Relaxed structures: P63/mmc Ti3Al(10-10) on Pbcm PbO(100)

1 cell of Ti3Al(10-10) on 1 of PbO(100), with [0001] along [001]; the film is strained by +2.2% and −4.2% in the plane and +1.7% along its normal. The learned potential PET-MAD placed the film on the substrate, for up to three pairs of terminations. DFT then relaxed up to 6 Å on each side of the interface, with the rest of the substrate held and the rest of the film rigid, and the same atoms of each slab alone.

The interface (6 Al, 16 O, 16 Pb and 18 Ti atoms), relaxed in r2SCAN+rVV10:
56
Lattice="4.724 0 0 0 5.5022 0 0 0 50.4" pbc="T T F"
Pb 3.555 2.788 6.56
Pb 1.193 5.42 6.558
O 1.194 3.232 7.123
O 3.555 4.978 7.122
O 1.192 0.485 8.713
O 3.557 2.225 8.716
Pb 3.558 0.038 9.277
Pb 1.196 2.67 9.281
Pb 3.543 2.809 12.489
Pb 1.181 5.444 12.489
O 1.181 3.254 13.059
O 3.543 4.999 13.059
O 1.181 0.503 14.651
O 3.543 2.248 14.651
Pb 3.543 0.058 15.221
Pb 1.181 2.693 15.221
Pb 3.543 2.809 18.404
Pb 1.181 5.444 18.404
O 1.181 3.254 18.974
O 3.543 4.999 18.974
O 1.181 0.503 20.566
O 3.543 2.248 20.566
Pb 3.543 0.058 21.136
Pb 1.181 2.693 21.136
Pb 3.636 3.55 24.099
Pb 1.202 0.64 24.646
O 1.007 3.951 24.592
O 3.429 0.066 25.023
O 1.068 0.649 26.885
Pb 3.691 5.245 27.267
Pb 1.187 2.65 27.963
O 3.5 1.875 28.197
Ti 3.519 1.82 30.011
Al 3.522 4.554 30.405
Ti 1.159 0.475 31.192
Ti 1.161 3.175 31.183
Ti 3.527 0.446 32.797
Ti 3.527 3.167 32.804
Al 1.164 4.56 33.64
Ti 1.165 1.804 33.782
Ti 3.526 4.559 35.232
Al 3.527 1.808 35.34
Ti 1.164 0.44 36.203
Ti 1.165 3.181 36.205
Ti 3.525 0.44 37.847
Ti 3.528 3.178 37.849
Al 1.165 1.808 38.712
Ti 1.165 4.56 38.82
Ti 3.525 1.81 40.277
Al 3.525 4.561 40.376
Ti 1.167 0.454 41.264
Ti 1.163 3.167 41.265
Ti 3.528 0.425 42.85
Ti 3.525 3.188 42.847
Al 1.162 4.562 43.691
Ti 1.163 1.812 43.819

The strained slab of P63/mmc Ti3Al(10-10) alone (6 Al and 18 Ti atoms), relaxed in r2SCAN+rVV10:
24
Lattice="4.724 0 0 0 5.5022 0 0 0 26.88" pbc="T T F"
Ti 3.532 1.796 6.631
Al 3.533 4.548 6.782
Ti 1.172 0.44 7.607
Ti 1.171 3.153 7.608
Ti 3.536 0.439 9.236
Ti 3.535 3.155 9.236
Al 1.174 4.548 10.058
Ti 1.174 1.798 10.209
Ti 3.535 4.547 11.648
Al 3.537 1.796 11.755
Ti 1.173 0.427 12.619
Ti 1.175 3.169 12.621
Ti 3.534 0.428 14.263
Ti 3.537 3.165 14.265
Al 1.174 1.795 15.128
Ti 1.174 4.547 15.236
Ti 3.535 1.797 16.693
Al 3.534 4.548 16.792
Ti 1.176 0.441 17.68
Ti 1.173 3.154 17.681
Ti 3.538 0.412 19.266
Ti 3.534 3.176 19.263
Al 1.172 4.549 20.107
Ti 1.173 1.799 20.235

The interface (6 Al, 16 O, 16 Pb and 18 Ti atoms), relaxed in r2SCAN+rVV10:
56
Lattice="4.724 0 0 0 5.5022 0 0 0 50.4" pbc="T T F"
Pb 3.555 2.788 7.003
Pb 1.193 5.42 7.001
O 1.194 3.232 7.566
O 3.555 4.978 7.565
O 1.192 0.485 9.156
O 3.557 2.225 9.159
Pb 3.558 0.038 9.72
Pb 1.196 2.67 9.724
Pb 3.543 2.809 12.932
Pb 1.181 5.444 12.932
O 1.181 3.254 13.502
O 3.543 4.999 13.502
O 1.181 0.503 15.094
O 3.543 2.248 15.094
Pb 3.543 0.058 15.664
Pb 1.181 2.693 15.664
Pb 3.543 2.809 18.847
Pb 1.181 5.444 18.847
O 1.181 3.254 19.417
O 3.543 4.999 19.417
O 1.181 0.503 21.009
O 3.543 2.248 21.009
Pb 3.543 0.058 21.579
Pb 1.181 2.693 21.579
Pb 3.526 2.871 24.762
Pb 1.164 5.476 24.758
O 1.161 3.286 25.344
O 3.525 5.065 25.342
O 1.235 0.516 26.903
O 3.45 2.333 26.909
Pb 3.466 0.133 27.494
Pb 1.22 2.712 27.499
Ti 4.706 0.12 30.106
Ti 4.663 2.743 30.099
Al 2.322 4.183 30.836
Ti 2.322 1.433 31.065
Ti 4.684 4.183 32.404
Al 4.684 1.432 32.574
Ti 2.314 0.064 33.419
Ti 2.33 2.8 33.421
Ti 4.682 0.063 35.062
Ti 4.685 2.8 35.063
Al 2.321 1.43 35.927
Ti 2.322 4.182 36.034
Ti 4.683 1.431 37.5
Al 4.684 4.182 37.608
Ti 2.322 0.053 38.473
Ti 2.321 2.813 38.471
Ti 4.683 0.05 40.102
Ti 4.681 2.808 40.1
Al 2.32 4.182 40.951
Ti 2.321 1.43 41.13
Ti 4.683 4.179 42.473
Al 4.682 1.43 42.693
Ti 2.32 2.914 43.42
Ti 2.32 5.449 43.419

The strained slab of P63/mmc Ti3Al(10-10) alone (6 Al and 18 Ti atoms), relaxed in r2SCAN+rVV10:
24
Lattice="4.724 0 0 0 5.5022 0 0 0 26.88" pbc="T T F"
Ti 4.675 0.164 6.792
Ti 4.675 2.691 6.792
Al 2.314 4.179 7.47
Ti 2.313 1.428 7.75
Ti 4.676 4.179 9.047
Al 4.676 1.428 9.254
Ti 2.314 0.059 10.093
Ti 2.314 2.795 10.094
Ti 4.675 0.059 11.734
Ti 4.678 2.796 11.736
Al 2.315 1.426 12.599
Ti 2.315 4.179 12.706
Ti 4.676 1.427 14.172
Al 4.677 4.178 14.28
Ti 2.315 0.049 15.145
Ti 2.314 2.809 15.143
Ti 4.676 0.046 16.774
Ti 4.674 2.804 16.772
Al 2.313 4.178 17.623
Ti 2.314 1.426 17.802
Ti 4.676 4.176 19.145
Al 4.675 1.426 19.365
Ti 2.313 2.91 20.092
Ti 2.313 5.445 20.091
